Relaxed surfaces of BeCu7 (P4/mmm)

Miller indices refer to the conventional cell with roughly a = 2.5 Å, c = 13.4 Å. A slab's termination, or an adsorbate's site, needn't be the most stable one. Unless it was free, the lattice is the bulk crystal's, which may come from another functional.

A (001) slab (1 Be and 7 Cu atoms), relaxed in r2SCAN with the first 3 atoms held:
8
Lattice="2.5564 0 0 0 2.5564 0 0 0 25.799" pbc="T T F"
Cu 0 0 11.699
Cu 1.278 1.278 13.456
Cu 0 0 15.214
Cu 1.278 1.278 7.05
Be 0 0 8.426
Cu 1.278 1.278 9.908
Cu 1.278 1.278 16.988
Cu 0 0 18.694

A (104) slab (6 Be and 42 Cu atoms), relaxed in r2SCAN:
48
Lattice="2.5564 0 0 0 16.8824 0 0 0 24.6159" pbc="T T F"
Cu 1.278 0.377 7.103
Cu 0 2.553 7.156
Cu 1.278 4.72 7.224
Be 0 15.312 7.197
Cu 0 6.884 7.288
Cu 1.278 9.052 7.335
Cu 0 11.22 7.349
Cu 1.278 13.404 7.34
Cu 1.278 15.706 9.089
Cu 0 1.006 9.162
Cu 1.278 3.172 9.218
Be 0 13.801 9.197
Cu 0 5.346 9.284
Cu 1.278 7.525 9.345
Cu 0 9.7 9.386
Cu 1.278 11.888 9.406
Cu 1.278 14.133 11.094
Cu 1.278 1.621 11.237
Cu 0 16.327 11.174
Cu 0 3.797 11.296
Be 0 12.231 11.272
Cu 1.278 5.974 11.358
Cu 0 8.15 11.422
Cu 1.278 10.333 11.465
Cu 1.278 12.593 13.151
Cu 0 14.776 13.194
Cu 1.278 0.069 13.258
Cu 0 2.247 13.32
Be 0 10.695 13.344
Cu 1.278 4.423 13.378
Cu 0 6.599 13.442
Cu 1.278 8.793 13.522
Cu 1.278 11.038 15.21
Cu 0 13.227 15.23
Cu 0 0.698 15.332
Cu 1.278 15.401 15.271
Cu 1.278 2.872 15.397
Be 0 9.125 15.419
Cu 0 5.038 15.454
Cu 1.278 7.221 15.527
Cu 1.278 9.522 17.276
Cu 0 11.706 17.267
Cu 1.278 13.874 17.281
Cu 0 16.042 17.328
Cu 1.278 1.324 17.391
Be 0 7.614 17.419
Cu 0 3.49 17.46
Cu 1.278 5.667 17.513

A (103) slab (10 Be and 70 Cu atoms), relaxed in r2SCAN:
80
Lattice="2.5564 0 0 0 30.9368 0 0 0 25.2403" pbc="T T F"
Be 0 30.798 7.176
Cu 1.278 28.981 7.389
Cu 1.278 13.649 7.639
Cu 0 26.82 7.678
Cu 0 11.477 7.807
Cu 1.278 24.672 7.958
Cu 1.278 9.322 8.052
Cu 0 22.525 8.229
Cu 0 7.169 8.272
Cu 1.278 5.015 8.468
Cu 1.278 20.386 8.481
Cu 0 2.854 8.606
Cu 0 18.234 8.67
Cu 1.278 0.718 8.774
Cu 1.278 16.058 8.778
Be 0 29.712 9.205
Be 0 14.263 9.373
Cu 1.278 27.814 9.612
Cu 1.278 12.358 9.787
Cu 0 25.62 9.891
Cu 0 10.194 10.018
Cu 1.278 8.032 10.243
Cu 1.278 23.454 10.17
Cu 0 5.862 10.444
Cu 0 21.292 10.442
Cu 1.278 3.684 10.612
Cu 1.278 19.109 10.644
Cu 0 1.521 10.812
Cu 0 16.921 10.813
Cu 1.278 30.288 11.007
Cu 1.278 14.79 11.168
Be 0 28.415 11.415
Be 0 12.932 11.582
Cu 1.278 26.552 11.841
Cu 1.278 11.071 12.009
Cu 0 24.368 12.123
Cu 0 8.903 12.226
Cu 1.278 6.737 12.434
Cu 1.278 22.222 12.421
Cu 0 4.566 12.62
Cu 0 20.034 12.62
Cu 1.278 2.395 12.806
Cu 1.278 17.846 12.819
Cu 0 0.228 13.014
Cu 0 15.699 13.117
Cu 1.278 28.997 13.231
Cu 1.278 13.516 13.399
Be 0 27.136 13.658
Be 0 11.653 13.825
Cu 1.278 25.278 14.072
Cu 1.278 9.78 14.233
Cu 0 7.61 14.429
Cu 0 23.147 14.427
Cu 1.278 5.447 14.629
Cu 1.278 20.959 14.596
Cu 0 3.269 14.796
Cu 0 18.776 14.798
Cu 1.278 1.099 14.998
Cu 1.278 16.614 15.07
Cu 0 29.873 15.223
Cu 0 14.448 15.35
Cu 1.278 27.71 15.454
Cu 1.278 12.254 15.629
Be 0 25.805 15.868
Be 0 10.356 16.035
Cu 1.278 8.413 16.466
Cu 1.278 24.01 16.462
Cu 0 6.278 16.634
Cu 0 21.834 16.57
Cu 1.278 4.116 16.772
Cu 1.278 19.682 16.759
Cu 0 1.962 16.968
Cu 0 17.543 17.011
Cu 1.278 30.746 17.188
Cu 1.278 15.396 17.282
Cu 0 28.591 17.433
Cu 0 13.248 17.562
Cu 1.278 26.419 17.601
Cu 1.278 11.086 17.852
Be 0 9.27 18.065

A (110) slab (6 Be and 42 Cu atoms), relaxed in r2SCAN:
48
Lattice="3.6153 0 0 0 13.4333 0 0 0 23.1782" pbc="T T F"
Cu 1.808 1.375 7.107
Cu 0 3.161 7.121
Cu 1.808 4.944 7.127
Cu 0 6.717 7.128
Cu 1.808 8.489 7.127
Cu 0 10.272 7.121
Cu 1.808 12.059 7.107
Be 0 0 7.153
Be 1.808 0 8.887
Cu 0 1.438 8.9
Cu 1.808 3.189 8.863
Cu 0 4.952 8.859
Cu 1.808 6.717 8.863
Cu 0 8.482 8.859
Cu 1.808 10.244 8.863
Cu 0 11.996 8.9
Be 0 0 10.683
Cu 1.808 1.441 10.692
Cu 0 3.221 10.685
Cu 1.808 4.965 10.677
Cu 0 6.717 10.68
Cu 1.808 8.469 10.677
Cu 0 10.213 10.685
Cu 1.808 11.992 10.692
Be 1.808 0 12.495
Cu 0 1.441 12.486
Cu 1.808 3.221 12.494
Cu 0 4.965 12.502
Cu 1.808 6.717 12.498
Cu 0 8.469 12.502
Cu 1.808 10.213 12.494
Cu 0 11.992 12.486
Be 0 0 14.291
Cu 1.808 1.438 14.278
Cu 0 3.189 14.315
Cu 1.808 4.952 14.319
Cu 0 6.717 14.315
Cu 1.808 8.482 14.319
Cu 0 10.244 14.315
Cu 1.808 11.996 14.278
Be 1.808 0 16.025
Cu 0 1.375 16.071
Cu 1.808 3.161 16.057
Cu 0 4.944 16.051
Cu 1.808 6.717 16.05
Cu 0 8.489 16.051
Cu 1.808 10.272 16.057
Cu 0 12.059 16.071

A (102) slab (5 Be and 35 Cu atoms), relaxed in r2SCAN with the first 14 atoms held:
40
Lattice="2.5564 0 0 0 14.3734 0 0 0 25.9684" pbc="T T F"
Cu 0 3.549 11.161
Be 0 10.736 11.161
Cu 1.278 1.452 11.731
Cu 1.278 8.948 11.848
Cu 0 13.728 12.3
Cu 0 6.835 12.412
Cu 1.278 11.615 12.864
Cu 1.278 4.737 12.981
Cu 0 2.64 13.551
Be 0 9.827 13.551
Cu 1.278 0.543 14.12
Cu 1.278 8.038 14.238
Cu 0 12.819 14.689
Cu 0 5.925 14.801
Cu 1.278 10.826 7.194
Cu 0 1.126 7.643
Cu 0 8.69 7.663
Cu 1.278 13.387 8.024
Cu 1.278 6.587 8.231
Cu 0 4.488 8.771
Be 0 11.682 8.826
Cu 1.278 2.41 9.317
Cu 1.278 9.856 9.484
Cu 0 0.254 9.901
Cu 0 7.748 10.032
Cu 1.278 12.539 10.498
Cu 1.278 5.647 10.591
Cu 1.278 10.69 15.261
Cu 1.278 3.851 15.379
Cu 0 1.744 15.922
Be 0 8.898 15.95
Cu 1.278 14.003 16.473
Cu 1.278 7.053 16.644
Cu 0 11.864 17.097
Cu 0 5.017 17.228
Cu 1.278 2.931 17.722
Cu 1.278 9.804 17.679
Be 0 8.04 18.137
Cu 0 0.862 18.272
Cu 1.278 13.169 18.747
